Relaxed point defects in TeHgSr2Po2Na2 (R-3m)

Each is one defect in a periodic cell, named by the atoms that it adds and removes. Nearby atoms may have rearranged, and its site needn't be the most stable one. Unless it was free, the lattice is the bulk crystal's, which may come from another functional.

One Te vacancy (Hg8Na16Po16Sr16Te7), relaxed in r2SCAN+rVV10:
63
Lattice="5.0008 8.6617 0 5.0008 -8.6617 0 0 23.0979 -24.5705" pbc="T T T"
Sr 5.001 17.329 -22.77
Sr 2.505 21.652 -22.77
Sr 7.497 21.652 -22.77
Sr 5.001 25.985 -22.76
Po 5.001 11.56 -20.896
Po 2.51 15.874 -20.896
Po 7.491 15.874 -20.896
Po 5.001 20.211 -20.887
Na 5.001 14.436 -19.625
Na 2.499 18.766 -19.632
Na 7.503 18.766 -19.632
Na 5.001 23.099 -19.632
Hg 5.001 17.327 -18.433
Hg 2.503 21.653 -18.433
Hg 7.498 21.653 -18.433
Hg 5.001 25.985 -18.448
Na 5.001 11.547 -17.25
Na 2.499 15.881 -17.25
Na 7.503 15.881 -17.25
Na 5.001 20.211 -17.246
Po 5.001 14.436 -16.003
Po 2.5 18.767 -16.004
Po 7.501 18.767 -16.004
Po 5.001 23.098 -16.004
Sr 5.001 8.662 -14.106
Sr 2.5 12.993 -14.105
Sr 7.501 12.993 -14.105
Sr 5.001 17.324 -14.105
Te 2.5 7.218 -12.285
Te 0 11.549 -12.285
Te 5.001 11.549 -12.285
Te 2.5 15.88 -12.285
Sr 5.001 5.774 -10.466
Sr 2.5 10.105 -10.466
Sr 7.501 10.105 -10.466
Sr 5.001 14.436 -10.465
Po 5.001 0 -8.566
Po 2.5 4.331 -8.566
Po 7.501 4.331 -8.566
Po 5.001 8.662 -8.567
Na 5.001 2.887 -7.325
Na 2.499 7.217 -7.321
Na 7.503 7.217 -7.321
Na 5.001 11.551 -7.321
Hg 5.001 -2.887 -6.122
Hg 2.503 1.445 -6.138
Hg 7.498 1.445 -6.138
Hg 5.001 5.771 -6.138
Na 5.001 -0.002 -4.939
Na 2.499 4.332 -4.939
Na 7.503 4.332 -4.939
Na 5.001 8.662 -4.946
Po 5.001 2.887 -3.684
Po 2.51 7.224 -3.674
Po 7.491 7.224 -3.674
Po 5.001 11.537 -3.674
Sr 5.001 -2.887 -1.811
Sr 2.505 1.446 -1.801
Sr 7.497 1.446 -1.801
Sr 5.001 5.769 -1.801
Te 2.5 -4.331 0
Te 5.001 0 0
Te 2.5 4.331 0
